Relaxed structures from a DFT study of the gas-phase silylation RhCl(CO)2 + SiHCl3 → Rh(SiCl3)(CO)2 + HCl

They can include metastable forms and fragments. Learned potentials proposed many of the starting structures.

An intermediate (2 C, 4 Cl, 1 H, 2 O, 1 Rh and 1 Si atoms, singlet), relaxed in ωB97X-D3(BJ):
11
pbc="F F F"
Rh 0.775 -0.539 0.334
C 1.369 1.062 1.504
O 1.574 1.949 2.165
C 1.573 0.011 -1.295
O 2.07 0.309 -2.269
Cl -0.191 -1.405 2.217
Cl -1.363 0.43 -2.344
Si -1.32 -0.097 -0.366
H 0.171 -1.739 -0.471
Cl -1.928 1.553 0.672
Cl -2.729 -1.533 -0.148

The reactants' complex (2 C, 4 Cl, 1 H, 2 O, 1 Rh and 1 Si atoms, singlet), relaxed in ωB97X-D3(BJ):
11
pbc="F F F"
Rh 0.469 0.626 -0.868
C -0.572 2.129 -1.271
O -1.212 3.039 -1.512
C 0.92 0.382 -2.644
O 1.215 0.202 -3.726
Cl 1.73 -1.242 -0.345
Cl -1.605 -1.958 0.671
Si -0.382 -1.156 2.053
H 0.853 -1.886 2.302
Cl -0.018 0.842 1.539
Cl -1.4 -0.979 3.802
